Relaxed structures: ZnTe/MgSe on MgSe(001)

Each layer is strained to the substrate's lattice, and an alloy is one quasirandom cell.

A superlattice of the two layers (Mg6Se6Te6Zn6), relaxed in r2SCAN:
24
Lattice="4.196 0 0 0 4.196 0 0 0 36.5838" pbc="T T T"
Zn 0 0 0.768
Te 2.098 0 2.332
Zn 2.098 2.098 3.896
Te 0 2.098 5.462
Zn 0 0 7.028
Te 2.098 0 8.592
Zn 2.098 2.098 10.158
Te 0 2.098 11.723
Zn 0 0 13.29
Te 2.098 0 14.854
Zn 2.098 2.098 16.42
Te 0 2.098 17.983
Mg 0 0 19.742
Se 2.098 0 21.223
Mg 2.098 2.098 22.703
Se 0 2.098 24.179
Mg 0 0 25.658
Se 2.098 0 27.135
Mg 2.098 2.098 28.614
Se 0 2.098 30.092
Mg 0 0 31.571
Se 2.098 0 33.048
Mg 2.098 2.098 34.527
Se 0 2.098 36.003
